Relaxed surfaces of Bi2C3N6 (R-3c)

Miller indices refer to the conventional cell with roughly a = 6.7 Å, c = 30.2 Å. A slab's termination, or an adsorbate's site, needn't be the most stable one. Unless it was free, the lattice is the bulk crystal's, which may come from another functional.

A (01-12) slab (8 Bi, 12 C and 24 N atoms), relaxed in r2SCAN:
44
Lattice="6.8125 0 0 0 10.6267 0 0 0 24.1569" pbc="T T F"
N 6.145 3.413 7.292
N 4.074 8.726 7.292
C 5.889 4.452 7.842
C 4.33 9.766 7.842
Bi 6.726 1.444 8.296
Bi 3.493 6.757 8.296
N 4.597 0.234 8.38
N 5.622 5.547 8.38
N 1.852 2.572 9.206
N 1.555 7.886 9.206
C 1.876 3.794 9.311
C 1.531 9.108 9.311
N 1.897 5.016 9.409
N 1.51 10.33 9.409
N 5.678 2.064 10.139
N 4.541 7.377 10.139
Bi 3.367 0.874 10.213
Bi 0.04 6.187 10.213
C 6.014 3.103 10.729
C 4.204 8.416 10.729
N 6.309 4.11 11.331
N 3.909 9.423 11.331
N 2.903 1.204 12.825
N 0.503 6.517 12.825
C 2.608 2.21 13.428
C 0.798 7.524 13.428
Bi 6.773 4.44 13.944
Bi 3.446 9.753 13.944
N 2.271 3.25 14.018
N 1.135 8.563 14.018
N 5.303 0.297 14.748
N 4.916 5.61 14.748
C 5.282 1.519 14.845
C 4.937 6.832 14.845
N 5.258 2.741 14.951
N 4.961 8.054 14.951
N 1.191 5.079 15.777
N 2.216 10.393 15.777
Bi 3.319 3.869 15.861
Bi 0.087 9.183 15.861
C 2.483 0.861 16.315
C 0.923 6.174 16.315
N 2.738 1.901 16.865
N 0.668 7.214 16.865

A (11-20) slab (16 Bi, 24 C and 48 N atoms), relaxed in r2SCAN:
88
Lattice="10.6267 0 0 -4.3674 10.9617 0 0 0 28.4248" pbc="T T F"
N 6.04 1.844 7.342
N 7.716 3.637 7.342
C 6.878 2.74 7.382
N 0.912 7.366 7.87
N -2.15 9.077 7.87
C -0.055 6.728 8.187
C -1.183 9.715 8.187
N -1.081 6.086 8.504
N -0.157 10.357 8.504
Bi 4.62 1.635 9.008
Bi -1.49 3.846 9.008
Bi 7.648 7.278 9.06
Bi 1.741 9.164 9.06
N 6.225 0.548 10.093
N 7.532 4.933 10.093
C 7.282 1.193 10.244
C 6.474 4.287 10.244
N 8.313 1.81 10.388
N 5.444 3.671 10.388
N 3.471 8.134 10.633
C 4.694 8.221 10.633
N 5.918 8.308 10.633
N -1.837 8.105 10.794
C -0.619 8.221 10.761
N 0.6 8.337 10.794
N 3.197 1.81 11.319
N -0.067 3.671 11.319
C 2.171 1.222 11.617
C 0.959 4.259 11.617
N 1.131 0.622 11.894
N 1.999 4.858 11.894
Bi 9.776 1.822 12.491
Bi 3.98 3.659 12.491
Bi 2.315 7.224 12.507
Bi -3.553 9.218 12.507
N 4.238 6.141 13.139
N 5.151 10.301 13.139
C 5.261 6.743 13.462
C 4.128 9.699 13.462
N 6.284 7.329 13.777
N 3.105 9.113 13.777
N 5.657 2.641 14.054
C 6.878 2.74 14.052
N 8.1 2.84 14.054
N 0.343 2.641 14.371
C 1.565 2.74 14.373
N 2.786 2.84 14.371
N 0.971 7.329 14.647
N -2.208 9.113 14.647
C -0.053 6.743 14.963
C -1.185 9.699 14.963
N -1.075 6.141 15.286
N -0.163 10.301 15.286
Bi 4.463 1.822 15.933
Bi -1.333 3.659 15.933
Bi 7.629 7.224 15.917
Bi 1.76 9.218 15.917
N 6.444 0.622 16.53
N 7.312 4.858 16.53
C 7.484 1.222 16.808
C 6.272 4.259 16.808
N 8.51 1.81 17.106
N 5.246 3.671 17.106
N 3.476 8.105 17.631
N 5.913 8.337 17.631
C 4.694 8.221 17.664
N -1.842 8.134 17.792
C -0.619 8.221 17.792
N 0.605 8.308 17.792
N 2.999 1.81 18.036
N 0.13 3.671 18.036
C 1.969 1.193 18.181
C 1.161 4.287 18.181
N 0.911 0.548 18.332
N 2.218 4.933 18.332
Bi 9.933 1.635 19.417
Bi 3.823 3.846 19.417
Bi 2.335 7.278 19.365
Bi -3.572 9.164 19.365
N 4.232 6.086 19.921
N 5.157 10.357 19.921
C 5.258 6.728 20.237
C 4.131 9.715 20.237
N 6.225 7.366 20.554
N 3.164 9.077 20.554
C 1.565 2.74 21.043
N 0.727 1.844 21.082
N 2.403 3.637 21.082

A (02-21) slab (16 Bi, 24 C and 48 N atoms), relaxed in r2SCAN:
88
Lattice="6.8125 0 0 -3.4063 19.8416 0 0 0 28.5549" pbc="T T F"
N 0.511 16.383 7.261
C 0.742 17.509 7.669
N 1.019 18.651 8.039
N -2.163 18.541 8.536
Bi -0.186 14.863 8.688
N 2.512 11.53 8.751
C -2.202 17.363 8.849
C 2.244 12.679 8.987
N -2.235 16.167 9.14
N 1.96 13.877 9.195
Bi -0.458 19.704 9.208
N 0.376 6.462 10.228
Bi 3.045 9.946 10.306
N -1.843 13.682 10.442
N 0.677 16.083 10.36
C 0.656 7.607 10.46
C 0.254 17.192 10.632
N 0.939 8.808 10.674
C -1.857 12.484 10.701
Bi 3.2 15.055 10.732
N -1.849 11.282 10.932
N -0.14 18.318 10.938
N 2.677 1.263 11.683
Bi -0.159 4.82 11.775
N 4.664 8.511 11.817
N 1.952 11.07 11.872
C 2.388 2.411 11.983
C 4.715 7.315 12.032
C 2.299 12.229 12.188
N 2.079 3.574 12.252
N 4.76 6.1 12.257
Bi -0.256 9.915 12.284
N 2.608 13.353 12.496
N 4.035 16.09 13.077
N 0.934 5.921 13.324
Bi -0.074 19.549 13.268
N 5.176 3.561 13.373
C -2.47 17.222 13.377
C 5.208 2.347 13.613
C 0.606 7.085 13.595
N -2.162 18.385 13.682
N 5.243 1.154 13.837
Bi 3.301 4.818 13.795
N 0.329 8.225 13.896
N -0.329 11.032 14.659
N 1.569 18.103 14.718
Bi 3.511 14.439 14.76
N 2.162 0.872 14.873
C 1.605 16.91 14.942
C -0.606 12.172 14.96
C 2.47 2.035 15.177
N -0.934 13.335 15.231
N 1.636 15.696 15.182
Bi -3.333 19.55 15.287
N 2.777 3.167 15.478
N 4.204 5.904 16.059
Bi 0.256 9.342 16.271
N 2.052 13.156 16.298
N -2.079 15.683 16.303
C 4.513 7.027 16.367
C 2.098 11.942 16.523
C -2.388 16.846 16.572
N 4.86 8.187 16.683
N 2.148 10.745 16.738
Bi 0.159 14.437 16.78
N -2.677 17.993 16.872
N 0.14 0.939 17.617
N 1.849 7.975 17.623
Bi 3.612 4.202 17.823
C -0.254 2.064 17.923
C 1.857 6.773 17.854
N -0.939 10.449 17.881
N 1.843 5.575 18.112
C -0.656 11.649 18.095
N 6.135 3.174 18.195
Bi 3.767 9.311 18.249
N -0.376 12.794 18.327
Bi -2.949 19.394 19.347
N 2.235 3.089 19.415
N 4.852 5.38 19.36
C 4.569 6.577 19.568
C 2.202 1.894 19.706
N 4.3 7.727 19.804
Bi 0.186 4.394 19.867
N 2.163 0.716 20.019
N 5.793 0.606 20.515
C 6.071 1.748 20.886
N 6.301 2.874 21.294

A (11-23) slab (16 Bi, 24 C and 48 N atoms), relaxed in r2SCAN:
88
Lattice="10.6267 0 0 2.1837 11.5958 0 0 0 27.2525" pbc="T T F"
Bi 4.038 7.146 7.716
N 9.701 3.408 8.1
N 2.095 7.072 8.556
C 11.957 8.081 8.587
N 11.203 8.989 8.639
C 10.718 3.41 8.738
N 0.503 0.348 8.756
C 9.936 0.329 8.813
N 8.678 0.37 8.829
Bi 7.686 2.432 8.822
N 3.636 1.133 8.887
N 4.257 5.393 9.005
N 4.76 8.665 9.02
Bi 9.265 10.337 8.983
C 4.795 0.949 9.171
N 6.008 0.776 9.387
N 1.163 3.418 9.388
C 5.336 4.907 9.393
C 5.903 8.894 9.401
N 6.351 4.402 9.794
N 7.007 9.187 9.835
Bi 1.883 1.437 10.248
Bi 2.212 5.308 10.471
N 8.331 2.668 10.921
N 9.492 9.877 11.119
C 9.301 2.066 11.407
N 3.165 3.404 11.366
C 10.596 9.788 11.703
N 10.279 1.544 11.888
N 8.904 6.346 12.016
Bi 7.579 8.555 12.027
C 4.156 3.453 12.078
Bi 7.185 4.629 12.109
C 10.111 6.243 12.136
N 3.571 6.535 12.069
C 4.782 6.607 12.097
N 6.017 6.657 12.139
N 11.337 6.157 12.249
N 11.617 9.684 12.329
N 4.106 11.299 12.375
C 5.103 10.673 12.685
N 5.159 3.498 12.781
N 6.136 10.091 13.016
Bi 0.008 0.005 13.601
Bi 1.884 7.644 13.651
N 8.567 9.153 14.237
N 7.359 4.151 14.471
C 9.6 8.572 14.568
N 10.596 7.946 14.878
N 3.085 9.56 14.924
N 1.182 1.492 15.003
N 6.502 0.992 15.113
C 2.408 1.405 15.116
Bi 5.334 3.019 15.144
C 7.736 1.041 15.156
N 8.947 1.114 15.184
N 3.614 1.302 15.237
C 8.363 4.196 15.175
Bi 7.123 10.689 15.225
N 2.239 6.104 15.364
C 4.107 9.456 15.549
C 3.218 5.583 15.845
N 9.354 4.244 15.886
N 5.211 9.367 16.134
N 4.187 4.98 16.331
Bi 10.307 2.34 16.781
Bi 10.635 6.212 17.005
N 7.696 10.057 17.417
N 6.168 3.247 17.459
C 7.183 2.742 17.86
N 11.356 4.23 17.864
N 6.511 6.873 17.865
C 8.799 10.351 17.851
C 7.723 6.699 18.081
N 8.261 2.255 18.247
N 9.942 10.579 18.233
Bi 5.437 8.907 18.27
Bi 4.832 5.217 18.431
N 8.882 6.516 18.366
C 2.582 7.32 18.439
N 3.84 7.278 18.424
C 1.801 4.239 18.515
N 1.389 7.301 18.497
N 3.499 10.255 18.614
N 10.423 0.577 18.696
C 2.745 11.164 18.665
N 2.818 4.24 19.152
Bi 8.481 0.502 19.536
